Relaxed surfaces of Sc3Zr5N8 (R-3m)

Miller indices refer to the conventional cell with roughly a = 6.5 Å, c = 15.9 Å. A slab's termination, or an adsorbate's site, needn't be the most stable one. Unless it was free, the lattice is the bulk crystal's, which may come from another functional.

A (01-12) slab (16 N, 6 Sc and 10 Zr atoms), relaxed in r2SCAN with the first 16 atoms held:
32
Lattice="6.4334 0 0 0 6.4421 0 0 0 21.8382" pbc="T T F"
N 3.217 0.032 6.249
N 0 0.031 6.252
N 0 3.211 6.265
N 3.217 3.225 6.252
Sc 1.606 4.846 6.345
Sc 4.828 4.846 6.345
Zr 1.606 1.63 6.363
Zr 4.827 1.63 6.363
Zr 0 0.017 8.527
Zr 3.217 0.017 8.527
N 1.603 1.635 8.536
N 4.83 1.635 8.536
Sc 0 3.238 8.527
Zr 3.217 3.238 8.527
N 1.603 4.842 8.519
N 4.83 4.842 8.519
Zr 1.627 4.872 10.749
Zr 4.806 4.872 10.749
Sc 1.624 1.618 10.759
Sc 4.809 1.618 10.759
N 0 0.048 10.871
N 3.217 0.046 10.863
N 0 3.23 10.868
N 3.217 3.218 10.87
Zr 0 0.029 12.964
Sc 3.217 0.032 12.989
Zr 0 3.238 12.964
Zr 3.217 3.242 12.964
N 1.599 1.644 13.082
N 4.834 1.644 13.082
N 1.602 4.85 13.087
N 4.831 4.85 13.087

A (01-12) slab (16 N, 6 Sc and 10 Zr atoms), relaxed in r2SCAN with the first 16 atoms held:
32
Lattice="6.4334 0 0 0 6.4421 0 0 0 21.8382" pbc="T T F"
N 1.606 4.851 6.23
N 4.827 4.851 6.23
N 1.6 1.64 6.262
N 4.834 1.64 6.262
Zr 0 0.019 6.385
Sc 3.217 0.027 6.359
Zr 0 3.24 6.377
Zr 3.217 3.247 6.386
N 0 0.034 8.534
N 3.217 0.024 8.533
Sc 1.608 1.632 8.535
Sc 4.825 1.632 8.535
N 0 3.241 8.536
N 3.217 3.231 8.536
Zr 1.608 4.853 8.535
Zr 4.825 4.853 8.535
Sc 0 3.266 10.773
Zr 3.217 3.275 10.753
Zr 0 6.425 10.753
Zr 3.217 6.427 10.759
N 1.599 1.638 10.88
N 4.835 1.638 10.88
N 1.592 4.834 10.886
N 4.842 4.834 10.886
Zr 1.603 1.633 12.982
Zr 4.83 1.633 12.982
Sc 1.604 4.844 13.008
Sc 4.829 4.844 13.008
N 0 0.037 13.074
N 3.217 0.039 13.074
N 0 3.211 13.082
N 3.217 3.22 13.074

A (01-12) slab with O added as an adsorbate (16 N, 1 O, 6 Sc and 10 Zr atoms), relaxed in r2SCAN with the first 16 atoms held:
33
Lattice="6.4334 0 0 0 6.4421 0 0 0 21.8382" pbc="T T F"
N 1.606 4.851 6.23
N 4.827 4.851 6.23
N 1.6 1.64 6.262
N 4.834 1.64 6.262
Zr 0 0.019 6.385
Sc 3.217 0.027 6.359
Zr 0 3.24 6.377
Zr 3.217 3.247 6.386
N 0 0.034 8.534
N 3.217 0.024 8.533
Sc 1.608 1.632 8.535
Sc 4.825 1.632 8.535
N 0 3.241 8.536
N 3.217 3.231 8.536
Zr 1.608 4.853 8.535
Zr 4.825 4.853 8.535
Zr 0 0.04 10.815
Zr 3.217 0.037 10.808
Sc 0 3.209 10.85
Zr 3.217 3.237 10.797
N 1.601 1.635 10.914
N 4.832 1.635 10.914
N 1.588 4.845 10.855
N 4.845 4.845 10.855
N 3.217 3.374 12.898
N 3.217 6.312 12.895
Sc 1.615 4.84 12.997
Sc 4.818 4.84 12.997
N 0 0.066 13.114
N 0 3.185 13.139
Zr 1.704 1.632 13.307
Zr 4.729 1.632 13.307
O 3.217 1.621 14.68

A (01-12) slab with O added as an adsorbate (16 N, 1 O, 6 Sc and 10 Zr atoms), relaxed in r2SCAN with the first 16 atoms held:
33
Lattice="6.4334 0 0 0 6.4421 0 0 0 21.8382" pbc="T T F"
N 1.606 4.851 6.23
N 4.827 4.851 6.23
N 1.6 1.64 6.262
N 4.834 1.64 6.262
Zr 0 0.019 6.385
Sc 3.217 0.027 6.359
Zr 0 3.24 6.377
Zr 3.217 3.247 6.386
N 0 0.034 8.534
N 3.217 0.024 8.533
Sc 1.608 1.632 8.535
Sc 4.825 1.632 8.535
N 0 3.241 8.536
N 3.217 3.231 8.536
Zr 1.608 4.853 8.535
Zr 4.825 4.853 8.535
Zr 0.028 0.016 10.799
Zr 3.181 0.026 10.818
N 1.61 1.626 10.752
Sc 0.032 3.229 10.828
Zr 3.186 3.243 10.801
N 4.829 1.635 10.905
N 1.597 4.842 10.909
N 4.826 4.848 10.87
N 3.255 0.014 13.02
N 6.401 0.016 13.029
Zr 4.842 1.644 13.028
N 3.251 3.24 13.028
N 6.394 3.237 13.044
Sc 4.832 4.844 13.036
Sc 1.596 4.837 13.059
Zr 1.612 1.628 13.548
O 1.629 1.619 15.32

A (01-12) slab with O added as an adsorbate (16 N, 1 O, 6 Sc and 10 Zr atoms), relaxed in r2SCAN with the first 16 atoms held:
33
Lattice="6.4334 0 0 0 6.4421 0 0 0 21.8382" pbc="T T F"
N 3.217 0.032 6.249
N 0 0.031 6.252
N 0 3.211 6.265
N 3.217 3.225 6.252
Sc 1.606 4.846 6.345
Sc 4.828 4.846 6.345
Zr 1.606 1.63 6.363
Zr 4.827 1.63 6.363
Zr 0 0.017 8.527
Zr 3.217 0.017 8.527
N 1.603 1.635 8.536
N 4.83 1.635 8.536
Sc 0 3.238 8.527
Zr 3.217 3.238 8.527
N 1.603 4.842 8.519
N 4.83 4.842 8.519
N 0.016 0.029 10.849
N 3.205 0.023 10.825
Sc 1.622 1.672 10.815
Sc 4.819 1.654 10.788
Zr 1.624 4.813 10.804
Zr 4.818 4.822 10.785
N 0.009 3.244 10.895
N 3.212 3.232 10.928
Zr 6.427 0.048 12.946
N 4.842 1.5 12.887
N 4.836 5.015 12.898
Sc 3.231 0.042 12.965
N 1.598 1.662 13.14
N 1.601 4.828 13.107
Zr 3.316 3.236 13.274
Zr 6.321 3.239 13.288
O 4.812 3.254 14.664

A (01-12) slab (16 N, 6 Sc and 10 Zr atoms), relaxed in HSE06+D4 with the first 16 atoms held:
32
Lattice="6.4334 0 0 0 6.4421 0 0 0 21.8382" pbc="T T F"
N 1.606 4.851 6.23
N 4.827 4.851 6.23
N 1.6 1.64 6.262
N 4.834 1.64 6.262
Zr 0 0.019 6.385
Sc 3.217 0.027 6.359
Zr 0 3.24 6.377
Zr 3.217 3.247 6.386
N 0 0.034 8.534
N 3.217 0.024 8.533
Sc 1.608 1.632 8.535
Sc 4.825 1.632 8.535
N 0 3.241 8.536
N 3.217 3.231 8.536
Zr 1.608 4.853 8.535
Zr 4.825 4.853 8.535
Sc 0 3.269 10.728
Zr 3.217 3.283 10.716
Zr 0 6.419 10.715
Zr 3.217 6.419 10.721
N 1.601 1.636 10.828
N 4.833 1.636 10.828
N 1.588 4.83 10.843
N 4.845 4.83 10.843
Zr 1.607 1.629 12.909
Zr 4.827 1.629 12.909
Sc 1.605 4.844 12.937
Sc 4.829 4.844 12.937
N 0 0.046 13.011
N 3.217 0.052 13.031
N 0 3.205 13.025
N 3.217 3.208 13.012

A (01-12) slab with O added as an adsorbate (16 N, 1 O, 6 Sc and 10 Zr atoms), relaxed in HSE06+D4 with the first 16 atoms held:
33
Lattice="6.4334 0 0 0 6.4421 0 0 0 21.8382" pbc="T T F"
N 1.606 4.851 6.23
N 4.827 4.851 6.23
N 1.6 1.64 6.262
N 4.834 1.64 6.262
Zr 0 0.019 6.385
Sc 3.217 0.027 6.359
Zr 0 3.24 6.377
Zr 3.217 3.247 6.386
N 0 0.034 8.534
N 3.217 0.024 8.533
Sc 1.608 1.632 8.535
Sc 4.825 1.632 8.535
N 0 3.241 8.536
N 3.217 3.231 8.536
Zr 1.608 4.853 8.535
Zr 4.825 4.853 8.535
Zr 0 0.033 10.769
Zr 3.217 0.025 10.767
Sc 0 3.208 10.807
Zr 3.217 3.246 10.757
N 1.588 4.843 10.824
N 4.846 4.843 10.824
N 1.6 1.633 10.879
N 4.834 1.633 10.879
N 3.217 3.375 12.839
N 3.217 6.304 12.832
Sc 1.617 4.838 12.932
Sc 4.817 4.838 12.932
N 0 0.069 13.053
N 0 3.178 13.076
Zr 1.706 1.631 13.223
Zr 4.728 1.631 13.223
O 3.217 1.615 14.579

A (01-12) slab with O added as an adsorbate (16 N, 1 O, 6 Sc and 10 Zr atoms), relaxed in HSE06+D4 with the first 16 atoms held:
33
Lattice="6.4334 0 0 0 6.4421 0 0 0 21.8382" pbc="T T F"
N 1.606 4.851 6.23
N 4.827 4.851 6.23
N 1.6 1.64 6.262
N 4.834 1.64 6.262
Zr 0 0.019 6.385
Sc 3.217 0.027 6.359
Zr 0 3.24 6.377
Zr 3.217 3.247 6.386
N 0 0.034 8.534
N 3.217 0.024 8.533
Sc 1.608 1.632 8.535
Sc 4.825 1.632 8.535
N 0 3.241 8.536
N 3.217 3.231 8.536
Zr 1.608 4.853 8.535
Zr 4.825 4.853 8.535
N 1.61 1.624 10.719
Zr 0.027 0.004 10.756
Zr 3.171 0.026 10.785
Sc 0.039 3.224 10.794
Zr 3.187 3.253 10.759
N 4.823 4.848 10.832
N 4.828 1.634 10.86
N 1.595 4.837 10.873
N 3.257 0.013 12.96
N 6.394 0.019 12.966
Zr 4.837 1.642 12.96
N 3.257 3.234 12.966
N 6.388 3.236 12.979
Sc 1.595 4.836 12.997
Sc 4.831 4.843 12.969
Zr 1.609 1.627 13.46
O 1.622 1.617 15.22

A (01-12) slab (16 N, 6 Sc and 10 Zr atoms), relaxed in RPBE with the first 16 atoms held:
32
Lattice="6.4859 0 0 0 6.4953 0 0 0 21.8919" pbc="T T F"
N 1.617 1.642 6.22
N 4.869 1.642 6.22
N 1.611 4.875 6.247
N 4.875 4.875 6.247
Zr 0 0.016 6.39
Sc 3.243 0.009 6.362
Zr 0 3.264 6.382
Zr 3.243 3.256 6.391
N 0 0.005 8.55
N 3.243 0.015 8.552
Zr 1.621 1.638 8.551
Zr 4.864 1.638 8.551
N 0 3.261 8.551
N 3.243 3.271 8.552
Sc 1.621 4.885 8.551
Sc 4.864 4.885 8.551
Zr 0 0.054 10.789
Zr 3.243 0.052 10.797
Sc 0 3.24 10.807
Zr 3.243 3.231 10.789
N 1.607 1.657 10.917
N 4.879 1.657 10.917
N 1.612 4.882 10.912
N 4.873 4.882 10.912
Zr 1.617 4.888 13.026
Zr 4.869 4.888 13.026
Sc 1.618 1.649 13.056
Sc 4.868 1.649 13.056
N 0 3.302 13.147
N 3.243 3.291 13.135
N 0 6.494 13.135
N 3.243 6.491 13.138

A (01-12) slab (16 N, 6 Sc and 10 Zr atoms), relaxed in RPBE with the first 16 atoms held:
32
Lattice="6.4859 0 0 0 6.4953 0 0 0 21.8919" pbc="T T F"
N 0 0.001 6.246
N 3.243 0 6.238
N 3.243 3.284 6.246
N 0 3.298 6.251
Sc 1.619 1.646 6.35
Sc 4.867 1.646 6.35
Zr 1.619 4.888 6.371
Zr 4.867 4.888 6.371
Zr 0 0.019 8.546
Zr 3.243 0.019 8.546
N 1.618 1.648 8.539
N 4.868 1.648 8.539
Sc 0 3.266 8.546
Zr 3.243 3.266 8.546
N 1.618 4.885 8.552
N 4.868 4.885 8.552
Zr 1.64 1.62 10.787
Zr 4.846 1.62 10.787
Sc 1.638 4.901 10.795
Sc 4.848 4.901 10.795
N 0 3.272 10.903
N 3.243 3.283 10.903
N 0 6.488 10.904
N 3.243 6.489 10.894
Zr 0 0.01 13.012
Sc 3.243 0.006 13.039
Zr 0 3.269 13.011
Zr 3.243 3.263 13.012
N 1.611 4.874 13.149
N 4.875 4.874 13.149
N 1.614 1.645 13.153
N 4.872 1.645 13.153

A (01-12) slab with N added as an adsorbate (17 N, 6 Sc and 10 Zr atoms), relaxed in RPBE with the first 16 atoms held:
33
Lattice="6.4859 0 0 0 6.4953 0 0 0 21.8919" pbc="T T F"
N 1.617 1.642 6.22
N 4.869 1.642 6.22
N 1.611 4.875 6.247
N 4.875 4.875 6.247
Zr 0 0.016 6.39
Sc 3.243 0.009 6.362
Zr 0 3.264 6.382
Zr 3.243 3.256 6.391
N 0 0.005 8.55
N 3.243 0.015 8.552
Zr 1.621 1.638 8.551
Zr 4.864 1.638 8.551
N 0 3.261 8.551
N 3.243 3.271 8.552
Sc 1.621 4.885 8.551
Sc 4.864 4.885 8.551
Zr 3.243 0.03 10.799
Zr 0 0.051 10.81
Zr 3.243 3.258 10.81
N 1.617 1.652 10.923
N 4.87 1.652 10.923
Sc 0 3.286 10.851
N 1.625 4.895 10.917
N 4.861 4.895 10.916
N 0 3.227 12.976
N 0 0.066 13.077
Sc 1.642 1.627 13.069
Sc 4.843 1.627 13.069
N 3.243 3.296 13.113
Zr 1.588 4.887 13.153
Zr 4.897 4.886 13.154
N 3.243 6.49 13.158
N 0.001 3.826 14.297

A (01-12) slab with N added as an adsorbate (17 N, 6 Sc and 10 Zr atoms), relaxed in RPBE with the first 16 atoms held:
33
Lattice="6.4859 0 0 0 6.4953 0 0 0 21.8919" pbc="T T F"
N 1.617 1.642 6.22
N 4.869 1.642 6.22
N 1.611 4.875 6.247
N 4.875 4.875 6.247
Zr 0 0.016 6.39
Sc 3.243 0.009 6.362
Zr 0 3.264 6.382
Zr 3.243 3.256 6.391
N 0 0.005 8.55
N 3.243 0.015 8.552
Zr 1.621 1.638 8.551
Zr 4.864 1.638 8.551
N 0 3.261 8.551
N 3.243 3.271 8.552
Sc 1.621 4.885 8.551
Sc 4.864 4.885 8.551
Zr 0 0.029 10.805
Zr 3.243 0.01 10.838
Zr 3.243 3.233 10.805
Sc 0 3.26 10.808
N 1.608 1.65 10.921
N 4.878 1.65 10.921
N 1.61 4.877 10.914
N 4.876 4.877 10.914
N 3.243 0.055 12.979
Sc 1.585 1.674 13.074
Sc 4.901 1.674 13.074
N 3.243 3.225 13.085
Zr 1.644 4.883 13.145
Zr 4.842 4.883 13.144
N 0 6.488 13.116
N 0 3.291 13.179
N 3.243 5.995 14.292

A (01-12) slab with N added as an adsorbate (17 N, 6 Sc and 10 Zr atoms), relaxed in RPBE with the first 16 atoms held:
33
Lattice="6.4859 0 0 0 6.4953 0 0 0 21.8919" pbc="T T F"
N 1.617 1.642 6.22
N 4.869 1.642 6.22
N 1.611 4.875 6.247
N 4.875 4.875 6.247
Zr 0 0.016 6.39
Sc 3.243 0.009 6.362
Zr 0 3.264 6.382
Zr 3.243 3.256 6.391
N 0 0.005 8.55
N 3.243 0.015 8.552
Zr 1.621 1.638 8.551
Zr 4.864 1.638 8.551
N 0 3.261 8.551
N 3.243 3.271 8.552
Sc 1.621 4.885 8.551
Sc 4.864 4.885 8.551
Zr 0 0.01 10.831
Zr 3.243 0.027 10.815
Sc 0 3.242 10.833
Zr 3.243 3.248 10.786
N 1.618 1.649 10.923
N 4.868 1.649 10.923
N 1.623 4.878 10.918
N 4.863 4.878 10.918
N 0 0.067 12.986
Sc 1.644 1.674 13.07
Sc 4.843 1.674 13.07
N 0 3.234 13.085
Zr 1.587 4.883 13.149
Zr 4.897 4.883 13.149
N 3.243 6.486 13.108
N 3.243 3.291 13.164
N 0 5.98 14.296

A (01-12) slab with N4ScZr3 beyond the crystal's formula (20 N, 7 Sc and 13 Zr atoms), relaxed in r2SCAN:
40
Lattice="6.4334 0 0 0 6.4421 0 0 0 24.1215" pbc="T T F"
N 1.604 1.624 7.474
N 4.83 1.624 7.474
N 1.598 4.831 7.511
N 4.836 4.831 7.511
Zr 0 0.021 7.621
Sc 3.217 0.001 7.592
Zr 0 3.237 7.615
Zr 3.217 3.216 7.623
Zr 1.622 1.611 9.797
Zr 4.812 1.611 9.797
N 0 3.244 9.753
N 3.217 3.265 9.77
Sc 1.618 4.855 9.81
Sc 4.815 4.855 9.81
N 0 6.426 9.769
N 3.217 6.435 9.763
N 1.594 4.834 12.038
N 4.839 4.834 12.038
Zr 0 0.017 12.061
Zr 3.217 0.017 12.061
N 1.594 1.643 12.083
N 4.839 1.643 12.083
Sc 0 3.238 12.061
Zr 3.217 3.238 12.061
Sc 1.618 1.622 14.311
Sc 4.815 1.622 14.311
Zr 1.622 4.866 14.325
Zr 4.812 4.866 14.325
N 3.217 0.042 14.358
N 0 0.051 14.352
N 0 3.233 14.369
N 3.217 3.212 14.351
Zr 0 0.013 16.5
Sc 3.217 0.034 16.529
Zr 0 3.24 16.506
Zr 3.217 3.261 16.498
N 1.598 1.646 16.611
N 4.836 1.646 16.611
N 1.604 4.853 16.647
N 4.83 4.853 16.647

A (01-12) slab with N4Sc2Zr2 beyond the crystal's formula (20 N, 8 Sc and 12 Zr atoms), relaxed in r2SCAN:
40
Lattice="6.4334 0 0 0 6.4421 0 0 0 24.1071" pbc="T T F"
N 0 0.035 7.496
N 3.217 0.035 7.504
N 0 3.207 7.507
N 3.217 3.217 7.497
Zr 1.605 1.628 7.6
Zr 4.828 1.628 7.6
Sc 1.606 4.844 7.576
Sc 4.827 4.844 7.576
N 1.6 1.637 9.741
N 4.834 1.637 9.741
N 1.592 4.833 9.74
N 4.842 4.833 9.74
Sc 0 3.258 9.805
Zr 3.217 3.27 9.806
Zr 0 6.431 9.805
Zr 3.217 6.431 9.805
N 0 3.218 12.038
N 3.217 0.047 12.069
N 0 0.05 12.053
Sc 1.608 1.632 12.054
Sc 4.825 1.632 12.054
N 3.217 3.214 12.054
Zr 1.608 4.853 12.054
Zr 4.825 4.853 12.054
Sc 3.217 0.007 14.303
Zr 0 3.276 14.302
Zr 3.217 3.276 14.302
Zr 0 6.436 14.301
N 1.617 1.627 14.366
N 4.816 1.627 14.366
N 1.625 4.874 14.367
N 4.808 4.874 14.367
Zr 1.612 1.637 16.507
Zr 4.822 1.637 16.507
Sc 1.61 4.863 16.532
Sc 4.823 4.863 16.532
N 0 0.047 16.61
N 3.217 0.058 16.6
N 0 3.23 16.603
N 3.217 3.23 16.611

A (01-12) slab with N6Sc2Zr6 beyond the crystal's formula (38 N, 14 Sc and 26 Zr atoms), relaxed in r2SCAN:
78
Lattice="9.1044 0 0 0.0123 9.1043 0 0 0 24.1215" pbc="T T F"
N 2.286 0.006 7.448
N 6.838 0.004 7.511
N 0.017 2.29 7.471
N 4.547 2.298 7.501
N 6.845 4.548 7.466
N 0.022 6.819 7.501
N 4.566 6.824 7.466
Zr 4.574 0 7.628
Zr 9.101 0.018 7.628
Zr 2.293 2.179 7.586
Sc 6.839 2.244 7.602
Zr 4.689 4.558 7.596
Zr 9 4.56 7.597
Zr 6.846 6.87 7.625
Sc 2.289 6.953 7.56
Zr 2.285 0.011 9.784
N 4.588 0.025 9.782
Sc 6.84 0.023 9.817
Zr 0.023 2.303 9.787
N 2.298 2.296 9.768
Sc 4.561 2.298 9.8
N 6.834 2.265 9.779
N 4.55 4.545 9.768
N 0.036 4.584 9.767
Zr 6.845 4.552 9.799
Sc 0.043 6.829 9.8
N 2.287 6.828 9.765
Zr 4.542 6.823 9.785
N 6.853 6.856 9.764
N 9.102 9.096 9.782
Sc 2.292 4.561 9.863
N 6.841 0 12.036
N 4.555 2.285 12.046
N 2.294 4.55 12.027
N 0.01 6.844 12.043
Zr 0.012 0.012 12.061
N 2.288 0.025 12.086
Zr 4.564 0.012 12.061
N 0.027 2.284 12.078
Sc 2.293 2.276 12.064
Zr 6.844 2.278 12.058
Zr 0.018 4.564 12.061
Zr 4.571 4.564 12.061
N 6.847 4.579 12.095
N 4.586 6.844 12.076
Zr 2.297 6.851 12.064
Sc 6.848 6.853 12.057
N 0.039 0.033 14.34
Sc 2.289 0.002 14.304
N 4.541 0 14.34
Zr 6.844 0.014 14.337
Zr 4.599 2.306 14.337
Sc 9.098 2.3 14.321
Zr 2.296 4.577 14.323
Sc 6.849 4.568 14.259
Zr 0.014 6.826 14.334
Sc 4.581 6.831 14.321
N 2.307 6.863 14.343
N 2.288 2.273 14.358
N 6.855 2.301 14.356
N 9.106 4.545 14.354
N 4.591 4.583 14.353
N 6.844 6.833 14.354
Zr 0.028 0.007 16.494
Zr 4.555 0.024 16.493
Zr 2.295 2.259 16.497
Zr 0.141 4.569 16.524
Zr 4.453 4.571 16.525
Sc 2.302 6.885 16.52
Zr 6.848 6.95 16.535
N 2.291 0.021 16.61
Sc 6.853 2.176 16.561
N 0.015 2.31 16.621
N 4.594 6.831 16.62
N 6.843 0.019 16.674
N 4.576 2.305 16.655
N 2.297 4.581 16.656
N 0.02 6.839 16.651

A (01-12) slab with N8Zr6 beyond the crystal's formula (40 N, 12 Sc and 26 Zr atoms), relaxed in r2SCAN:
78
Lattice="9.1044 0 0 0.0123 9.1043 0 0 0 24.1215" pbc="T T F"
N 2.285 0.029 7.503
N 2.291 4.541 7.507
N 4.59 6.837 7.503
N 9.102 6.837 7.507
Zr 4.647 0.094 7.605
Zr 9.037 0.068 7.609
N 0.141 2.288 7.584
Zr 2.295 2.291 7.622
N 4.434 2.289 7.568
Zr 4.626 4.485 7.609
Zr 9.067 4.509 7.614
N 6.847 4.691 7.584
Sc 2.293 6.836 7.565
Zr 6.852 6.844 7.622
N 6.854 8.983 7.568
N 4.593 0.041 9.718
N 9.091 0.003 9.722
N 4.562 4.538 9.722
N 0.025 4.571 9.728
N 2.279 6.822 9.702
Sc 6.839 0.072 9.805
N 2.284 2.291 9.76
Sc 4.627 2.286 9.805
Zr 9.045 2.286 9.797
Zr 6.844 4.49 9.797
Sc 2.294 4.566 9.786
Sc 0.023 6.84 9.786
Zr 4.559 6.844 9.786
N 6.853 6.833 9.76
Zr 2.304 9.102 9.786
N 6.85 2.294 9.955
N 4.539 2.291 12.044
N 2.293 4.545 12.042
N 9.107 6.839 12.042
Zr 2.312 6.855 11.972
N 6.856 9.088 12.044
Zr 0.012 0.012 12.061
N 2.286 0.041 12.078
Zr 4.564 0.012 12.061
N 0.034 2.29 12.08
Sc 2.295 2.285 12.061
Zr 6.83 2.274 12.15
Zr 0.018 4.564 12.061
Zr 4.571 4.564 12.061
N 6.848 4.583 12.08
N 4.602 6.838 12.078
Sc 6.846 6.844 12.061
N 2.292 6.835 14.167
Zr 6.837 0.027 14.335
Sc 0.013 2.289 14.335
Zr 4.582 2.285 14.335
Zr 2.297 4.639 14.324
Sc 6.847 4.562 14.335
Zr 0.096 6.843 14.324
Sc 4.514 6.842 14.316
Sc 2.302 9.057 14.316
N 0.038 0.021 14.399
N 2.288 2.296 14.361
N 6.862 2.307 14.42
N 0.012 4.558 14.393
N 4.58 4.591 14.399
N 6.857 6.837 14.361
N 4.548 9.088 14.404
Zr 2.289 2.285 16.499
N 2.294 4.438 16.538
Zr 0.074 4.62 16.507
Zr 4.515 4.644 16.513
Zr 6.847 6.838 16.499
N 9 6.841 16.538
Zr 4.495 9.035 16.516
Zr 0.104 9.061 16.513
N 2.288 0.146 16.553
N 0.039 2.291 16.615
N 4.551 2.292 16.618
Sc 6.848 2.293 16.557
N 6.85 4.588 16.615
N 4.707 6.84 16.553
N 6.856 9.1 16.618

A (01-12) slab with N6Sc2Zr6 beyond the crystal's formula (38 N, 14 Sc and 26 Zr atoms), relaxed in r2SCAN:
78
Lattice="6.4421 0 0 0 12.8668 0 0 0 24.1215" pbc="T T F"
N 1.62 4.822 7.43
N 1.62 8.044 7.43
N 1.626 1.595 7.485
N 4.837 1.591 7.504
N 4.826 4.834 7.495
Zr 3.197 6.433 7.54
N 4.826 8.033 7.495
N 1.626 11.272 7.485
N 4.837 11.275 7.504
Zr 0.011 0 7.615
Zr 3.237 0 7.614
Sc 0.017 3.226 7.575
Zr 3.234 3.257 7.624
Zr 0.007 6.433 7.627
Sc 0.017 9.641 7.575
Zr 3.234 9.61 7.624
N 3.245 0 9.743
N 6.441 0 9.747
Zr 1.615 1.643 9.8
Sc 4.856 1.627 9.803
N 3.264 3.209 9.77
N 6.435 3.225 9.755
Zr 1.601 4.815 9.792
Sc 4.902 4.769 9.807
N 6.397 6.433 9.78
Zr 1.601 8.052 9.792
Sc 4.902 8.098 9.807
N 6.435 9.642 9.755
N 3.264 9.657 9.77
Zr 1.615 11.224 9.8
Sc 4.856 11.24 9.803
Sc 3.24 0 11.938
N 4.835 1.596 12.037
N 4.832 4.844 12.037
Zr 0.021 6.433 12.044
N 4.832 8.023 12.037
N 4.835 11.27 12.037
Zr 0.013 0 12.077
N 1.644 1.59 12.084
Zr 0.017 3.217 12.061
Zr 3.238 3.217 12.061
N 1.642 4.837 12.084
N 1.642 8.03 12.084
Zr 0.017 9.65 12.061
Zr 3.238 9.65 12.061
N 1.644 11.277 12.084
Sc 3.236 6.433 12.183
N 0.08 0 14.341
Zr 4.876 1.619 14.33
Sc 1.575 1.664 14.315
Sc 1.62 4.807 14.319
Zr 4.862 4.79 14.322
Sc 1.62 8.06 14.319
Zr 4.862 8.077 14.322
Sc 1.575 11.203 14.315
Zr 4.876 11.248 14.33
N 0.042 3.208 14.366
N 3.212 3.224 14.352
N 0.036 6.433 14.375
N 3.232 6.433 14.379
N 3.212 9.643 14.352
N 0.042 9.658 14.366
Zr 0.028 0 16.495
Sc 0.018 3.207 16.546
Zr 3.243 3.176 16.497
Zr 0.024 6.433 16.507
Zr 3.24 6.433 16.507
Sc 0.018 9.66 16.546
Zr 3.243 9.69 16.497
Zr 3.279 0 16.582
N 1.65 1.599 16.626
N 1.64 4.842 16.618
N 4.851 4.839 16.636
N 1.64 8.025 16.618
N 4.851 8.028 16.636
N 1.65 11.268 16.626
N 4.857 1.611 16.691
N 4.857 11.256 16.691
